Relaxed structures from a DFT study of the aqueous oxidation of the Si-Si bond of SiH(OH)2-SiH3 (a cluster model of silicon) by HO2⁻; 3 further explicit waters, multistep oxidation

They can include metastable forms and fragments. Learned potentials proposed many of the starting structures.

The reactants' complex (13 H, 7 O and 2 Si atoms, charge -1, singlet), relaxed in B3LYP-D4 in a continuum of water:
22
pbc="F F F"
O -2.025 1.361 -0.708
Si -0.905 1.272 0.534
O -0.642 -0.253 0.979
Si 1.086 2.307 -0.215
O -1.498 -1.099 -1.949
O -1.603 -1.937 -0.776
O 1.16 -1.22 -2.287
O -1.267 -1.148 3.403
O 1.645 -1.412 0.377
H -1.936 0.609 -1.336
H -1.508 2.105 1.617
H -0.518 -1.137 -2.157
H 2.202 2.174 0.766
H 1.562 1.716 -1.499
H 0.894 3.767 -0.457
H -1.266 -1.321 -0.041
H 1.432 -1.273 -1.332
H 1.471 -0.351 -2.584
H -1.023 -0.804 2.495
H -0.444 -1.519 3.754
H 0.805 -0.94 0.671
H 2.378 -0.897 0.746

The products' complex (13 H, 7 O and 2 Si atoms, charge -1, singlet), relaxed in B3LYP-D4 in a continuum of water:
22
pbc="F F F"
O -0.714 -0.132 1.724
Si 0.544 -1.083 1.51
O 0.243 -2.223 0.335
Si 0.392 -2.619 -1.246
O 1.933 -0.284 1.084
O -0.321 1.055 -2.137
O 1.431 2.057 -0.242
O -0.416 2.47 1.786
O -2.219 0.201 -0.392
H -1.663 0.032 0.438
H 0.913 -1.876 2.708
H 1.816 0.559 0.573
H 0.743 -4.057 -1.35
H 1.453 -1.814 -1.901
H -0.891 -2.391 -1.957
H -0.721 1.739 -2.695
H 0.837 1.75 -0.968
H 0.808 2.358 0.463
H -0.016 2.718 2.633
H -0.529 1.466 1.828
H -1.055 0.74 -1.546
H -2.566 -0.666 -0.648

An intermediate (13 H, 7 O and 2 Si atoms, charge -1, singlet), relaxed in B3LYP-D4 in a continuum of water:
22
pbc="F F F"
O -0.548 -1.266 -0.836
Si -0.736 0.254 -1.605
O -2.104 -0.25 -2.612
Si -2.039 1.923 -0.522
O 0.636 0.955 -0.592
O 1.983 0.54 -0.991
O 1.924 -1.527 2.733
O 1.918 -2.019 -0.004
O 0.665 0.791 2.097
H -1.131 -1.944 -1.21
H 0.078 0.466 -2.834
H -2.925 -0.447 -2.136
H -2.227 3.081 -1.45
H -3.417 1.414 -0.239
H -1.539 2.504 0.756
H 0.969 -1.9 -0.249
H 1.458 -0.665 2.574
H 1.291 -2.07 3.225
H 2.067 -0.368 -0.597
H 1.937 -1.944 0.978
H 0.641 0.872 1.104
H 1.098 1.6 2.408
